Relaxed structures: Fd-3m ZnGa2O4(100) on R-3m LiRhO2(10-14)

1 cell of ZnGa2O4(100) on 2 of LiRhO2(10-14), with [01-1] along [20-2-1]; the film is strained by +3.1% and −1.0% in the plane and −1.2% along its normal. The learned potential PET-MAD placed the film on the substrate, for up to three pairs of terminations. DFT then relaxed up to 6 Å on each side of the interface, with the rest of the substrate held and the rest of the film rigid, and the same atoms of each slab alone.

The interface (18 Ga, 18 Li, 72 O, 18 Rh and 9 Zn atoms), relaxed in r2SCAN+rVV10:
135
Lattice="0 5.8283 0 -6.0686 0 0 0 0 51.2" pbc="T T F"
Rh -3.039 1.934 6.809
Rh -0.005 1.934 6.809
O -4.555 0.586 6.855
O -1.521 0.586 6.855
O -4.556 3.357 6.87
O -1.521 3.357 6.87
Li -3.038 4.983 6.854
Li -0.004 4.983 6.854
O -3.035 2.118 8.787
O 0 2.118 8.787
Li -4.563 0.556 8.852
Li -1.529 0.556 8.852
Rh -4.552 3.495 8.911
Rh -1.518 3.495 8.911
O -3.034 4.878 8.973
O 0 4.878 8.973
O -4.55 0.66 11.045
O -1.516 0.66 11.045
O -4.55 3.695 10.997
O -1.516 3.695 10.997
Rh -3.034 5.09 11.011
Rh 0 5.09 11.011
Li -3.048 2.197 11.077
Li -0.013 2.197 11.077
Rh -4.551 0.844 13.102
Rh -1.517 0.844 13.102
O -3.034 2.237 13.15
O 0 2.237 13.15
Li -4.551 3.758 13.102
Li -1.517 3.758 13.102
O -3.034 5.278 13.054
O 0 5.278 13.054
O -4.551 1.03 15.154
O -1.517 1.03 15.154
Rh -3.034 2.424 15.202
Rh 0 2.424 15.202
O -4.551 3.817 15.25
O -1.517 3.817 15.25
Li -3.034 5.338 15.202
Li 0 5.338 15.202
Li -4.551 1.089 17.302
Li -1.517 1.089 17.302
O -3.034 2.61 17.254
O 0 2.61 17.254
Rh -4.551 4.003 17.302
Rh -1.517 4.003 17.302
O -3.034 5.397 17.349
O 0 5.397 17.349
Li -6.066 2.617 19.312
O -4.547 1.147 19.443
O -1.508 1.144 19.422
Li -3.033 2.657 19.404
O -4.549 4.185 19.357
O -1.51 4.187 19.351
Rh -6.064 5.58 19.404
Rh -3.029 5.587 19.396
Li -4.489 4.208 21.444
O -3.023 5.801 21.425
Rh -4.547 1.336 21.537
Rh -1.512 1.355 21.491
O -6.066 5.773 21.454
O -3.046 2.744 21.591
Li -1.58 4.273 21.587
O -6.029 2.711 21.686
O -1.537 1.522 23.484
Li -5.997 5.686 23.487
O -4.564 1.472 23.558
O -1.514 4.217 23.594
Rh -3.034 2.864 23.676
Rh -0.049 2.879 23.677
Li -2.696 0.023 23.867
O -4.625 4.258 23.967
O -2.931 0.003 25.731
O -2.987 2.916 25.692
Ga -3.964 4.423 25.758
Zn -3.153 1.449 26.82
O -4.858 4.395 27.531
O -1.357 4.389 27.839
O -4.899 1.481 27.871
O -1.421 1.486 27.928
Ga -0.142 2.978 27.935
Ga -0.154 5.812 27.931
Zn -3.091 4.404 28.718
O -3.139 0.161 29.925
O -0.072 0.171 29.858
Ga -4.64 1.483 29.872
Ga -1.621 1.486 29.886
O -3.139 2.809 29.923
O -0.07 2.794 29.862
Zn -0.098 4.398 30.974
O -4.498 1.484 31.838
O -1.769 1.485 31.838
Ga -3.134 0.028 31.924
Ga -3.134 2.942 31.924
O -4.498 4.399 32.009
O -1.769 4.399 32.009
Zn -0.099 1.485 32.914
O -3.134 3.081 33.901
O -3.134 5.716 33.901
Ga -4.651 4.399 33.978
Ga -1.617 4.399 33.978
O -0.099 3.081 34.055
O -0.099 5.716 34.055
Zn -3.134 1.485 35.042
O -4.803 4.399 35.947
O -1.464 4.399 35.947
Ga -0.099 0.027 36.033
Ga -0.099 2.942 36.032
O -4.803 1.485 36.118
O -1.464 1.485 36.118
Zn -3.134 4.399 37.024
O -0.099 0.167 38.01
O -0.099 2.802 38.01
Ga -4.651 1.485 38.087
Ga -1.617 1.485 38.087
O -3.134 0.167 38.164
O -3.134 2.802 38.164
Zn -0.107 4.399 39.118
O -4.494 1.481 40.06
O -1.774 1.488 40.063
Ga -3.151 2.949 40.137
Ga -3.116 0.032 40.15
O -4.502 4.423 40.175
O -1.771 4.385 40.189
Zn -0.097 1.431 41.105
O -3.17 3.149 42.107
Ga -1.588 4.353 42.132
Ga -4.702 4.459 42.102
O -3.122 5.685 42.157
O -0.039 3.075 42.318
O -0.156 5.64 42.274
Zn -3.14 1.522 43.394
Ga -0.117 1.837 43.996
O -4.658 1.208 44.401
O -1.734 2.219 44.397

The strained slab of Fd-3m ZnGa2O4(100) alone (18 Ga, 36 O and 9 Zn atoms), relaxed in r2SCAN+rVV10:
63
Lattice="0 5.8283 0 -6.0686 0 0 0 0 32" pbc="T T F"
O -4.023 2.692 6.578
O -2.825 5.76 6.669
Ga -3.677 4.32 6.95
Zn -3.147 1.45 7.682
O -4.771 4.423 8.688
O -1.31 4.33 8.784
O -4.848 1.427 8.944
O -1.397 1.477 8.881
Ga -0.021 2.948 8.921
Ga -0.117 5.787 8.959
Zn -3.012 4.391 9.811
O -0.085 0.152 10.885
Ga -4.615 1.452 10.899
Ga -1.592 1.487 10.884
O -0.047 2.776 10.868
O -3.093 0.151 10.964
O -3.1 2.789 10.96
Zn -0.064 4.373 11.992
Ga -3.096 0.012 12.948
O -4.461 1.469 12.863
O -1.732 1.469 12.863
Ga -3.097 2.926 12.948
O -4.461 4.383 13.034
O -1.732 4.383 13.034
Zn -0.062 1.469 13.939
O -3.096 3.065 14.926
O -3.097 5.701 14.926
Ga -4.614 4.383 15.003
Ga -1.58 4.383 15.003
O -0.062 3.066 15.08
O -0.062 5.7 15.08
Zn -3.097 1.469 16.066
O -4.766 4.383 16.972
O -1.427 4.383 16.972
Ga -0.062 0.012 17.057
O -4.766 1.469 17.143
O -1.427 1.469 17.143
Ga -0.062 2.926 17.057
Zn -3.097 4.383 18.048
O -0.062 0.151 19.035
O -0.062 2.786 19.035
Ga -4.614 1.469 19.112
Ga -1.58 1.469 19.112
O -3.097 0.151 19.189
O -3.096 2.786 19.189
Zn -0.07 4.383 20.143
O -4.457 1.466 21.085
O -1.737 1.472 21.088
Ga -3.079 0.016 21.175
Ga -3.115 2.933 21.162
O -4.465 4.407 21.199
O -1.734 4.369 21.214
Zn -0.06 1.415 22.13
O -3.133 3.134 23.131
Ga -4.665 4.443 23.127
Ga -1.551 4.338 23.157
O -3.085 5.669 23.181
O -0.002 3.059 23.343
O -0.119 5.625 23.299
Zn -3.103 1.507 24.419
Ga -0.08 1.821 25.02
O -4.621 1.192 25.426
O -1.697 2.203 25.422

The interface (18 Ga, 18 Li, 72 O, 18 Rh and 9 Zn atoms), relaxed in r2SCAN+rVV10:
135
Lattice="0 5.8283 0 -6.0686 0 0 0 0 51.2" pbc="T T F"
Rh -3.039 1.934 6.73
Rh -0.005 1.934 6.73
O -4.555 0.586 6.776
O -1.521 0.586 6.776
O -4.556 3.357 6.791
O -1.521 3.357 6.791
Li -3.038 4.983 6.775
Li -0.004 4.983 6.775
O -3.035 2.118 8.708
O 0 2.118 8.708
Li -4.563 0.556 8.774
Li -1.529 0.556 8.774
Rh -4.552 3.495 8.832
Rh -1.518 3.495 8.832
O -3.034 4.878 8.894
O 0 4.878 8.894
O -4.55 3.695 10.918
O -1.516 3.695 10.918
Rh -3.034 5.09 10.932
Rh 0 5.09 10.932
O -4.55 0.66 10.966
O -1.516 0.66 10.966
Li -3.048 2.197 10.998
Li -0.013 2.197 10.998
Rh -4.551 0.844 13.023
Rh -1.517 0.844 13.023
Li -4.551 3.758 13.023
Li -1.517 3.758 13.023
O -3.034 5.278 12.975
O 0 5.278 12.975
O -3.034 2.237 13.07
O 0 2.237 13.07
O -4.551 1.03 15.075
O -1.517 1.03 15.075
Rh -3.034 2.424 15.123
Rh 0 2.424 15.123
Li -3.034 5.338 15.123
Li 0 5.338 15.123
O -4.551 3.817 15.171
O -1.517 3.817 15.171
Li -4.551 1.089 17.223
Li -1.517 1.089 17.223
O -3.034 2.61 17.175
O 0 2.61 17.175
Rh -4.551 4.003 17.223
Rh -1.517 4.003 17.223
O -3.034 5.397 17.27
O 0 5.397 17.27
Li -6.063 2.627 19.23
Li -3.044 2.68 19.347
O -4.55 4.195 19.274
O -1.51 4.192 19.275
Rh -6.064 5.588 19.324
Rh -3.03 5.589 19.318
O -4.545 1.151 19.356
O -1.509 1.153 19.369
Rh -4.553 1.345 21.443
Rh -1.502 1.349 21.432
O -6.063 5.783 21.355
O -3.026 5.804 21.355
O -3.022 2.729 21.502
Li -4.603 4.276 21.478
Li -1.527 4.266 21.475
O -6.031 2.713 21.585
Li -3.014 5.71 23.34
O -4.566 1.478 23.457
O -1.56 1.494 23.469
O -1.562 4.229 23.495
Rh -3.066 2.878 23.555
Rh -0.08 2.893 23.589
O -4.543 4.278 23.614
Li -0.257 0.004 23.873
O -3.28 3.071 25.548
Ga -4.629 4.313 25.566
O -5.792 5.676 25.712
Zn -3.131 1.857 26.954
Ga -0.125 5.72 27.533
O -4.757 4.19 27.603
O -1.361 4.251 27.702
O -4.818 1.414 27.822
O -1.433 1.4 27.759
Ga -0.093 2.903 27.936
Zn -3.05 4.247 28.675
O -0.075 0.019 29.649
Ga -4.638 1.289 29.776
Ga -1.585 1.286 29.78
O -3.102 2.62 29.831
O -0.082 2.625 29.808
O -3.11 5.826 29.833
Zn -0.076 4.29 30.84
O -4.472 1.312 31.734
O -1.742 1.311 31.734
Ga -3.107 2.768 31.819
Ga -3.107 5.683 31.819
O -4.471 4.225 31.904
O -1.742 4.226 31.905
Zn -0.073 1.311 32.81
O -3.107 2.908 33.796
O -3.107 5.543 33.797
Ga -4.624 4.225 33.874
Ga -1.59 4.225 33.874
O -0.072 2.908 33.95
O -0.073 5.543 33.95
Zn -3.107 1.311 34.937
O -4.777 4.225 35.843
O -1.437 4.226 35.843
Ga -0.073 2.768 35.928
Ga -0.073 5.682 35.928
O -4.777 1.311 36.014
O -1.437 1.311 36.014
Zn -3.107 4.225 36.919
O -0.072 2.629 37.906
O -0.073 5.822 37.905
Ga -4.624 1.311 37.983
Ga -1.59 1.311 37.983
O -3.107 2.629 38.059
O -3.107 5.822 38.06
Zn -0.15 4.226 39.041
O -4.46 1.326 39.947
O -1.754 1.314 39.955
Ga -3.086 2.766 40.034
O -4.475 4.19 40.006
Ga -3.103 5.667 40.028
O -1.777 4.214 40.185
Zn -0.084 1.437 40.998
Ga -4.751 4.195 41.883
O -3.245 5.501 41.974
O -3.207 2.898 42.109
O 0 5.609 42.068
O -0.116 3.002 42.16
Ga -1.646 4.223 42.285
Zn -3.662 1.259 43.05
Ga -0.141 0.064 43.985
O -1.56 4.873 44.072
O -4.79 0.911 44.486

The strained slab of Fd-3m ZnGa2O4(100) alone (18 Ga, 36 O and 9 Zn atoms), relaxed in r2SCAN+rVV10:
63
Lattice="0 5.8283 0 -6.0686 0 0 0 0 33.6" pbc="T T F"
O -3.45 2.983 7.246
O -5.583 5.652 7.554
Ga -4.467 4.315 7.652
Zn -3.1 1.912 8.723
Ga -0.067 5.779 9.365
O -1.312 4.299 9.529
O -1.414 1.439 9.598
O -4.699 4.226 9.591
O -4.793 1.462 9.697
Ga -0.066 2.939 9.829
Zn -2.961 4.268 10.593
O -0.056 0.054 11.521
Ga -4.612 1.317 11.648
O -3.079 0.029 11.718
Ga -1.561 1.31 11.652
O -3.066 2.643 11.717
O -0.071 2.657 11.692
Zn -0.048 4.328 12.72
O -4.447 1.338 13.614
O -1.717 1.337 13.614
Ga -3.082 2.795 13.699
Ga -3.082 5.709 13.699
O -4.446 4.252 13.785
O -1.717 4.252 13.785
Zn -0.048 1.337 14.69
O -3.082 2.934 15.677
O -3.082 5.569 15.677
O -0.047 2.934 15.831
Ga -4.599 4.252 15.754
Ga -1.565 4.252 15.754
O -0.048 5.569 15.831
Zn -3.082 1.337 16.817
O -4.752 4.252 17.723
O -1.412 4.252 17.723
Ga -0.048 2.795 17.808
Ga -0.048 5.709 17.808
O -4.752 1.337 17.894
O -1.412 1.337 17.894
Zn -3.082 4.252 18.799
O -0.048 0.02 19.786
O -0.047 2.655 19.786
O -3.082 0.02 19.94
Ga -4.599 1.337 19.863
Ga -1.565 1.337 19.863
O -3.082 2.655 19.94
Zn -0.125 4.252 20.921
O -1.729 1.34 21.835
O -4.434 1.353 21.827
Ga -3.06 2.792 21.914
O -4.45 4.217 21.886
Ga -3.078 5.693 21.908
O -1.752 4.24 22.065
Zn -0.059 1.463 22.878
Ga -4.726 4.222 23.763
O -3.22 5.527 23.855
O -6.043 5.636 23.948
O -3.181 2.924 23.989
O -0.091 3.028 24.04
Ga -1.621 4.249 24.165
Zn -3.637 1.286 24.93
Ga -0.116 0.09 25.865
O -1.535 4.899 25.952
O -4.764 0.937 26.366
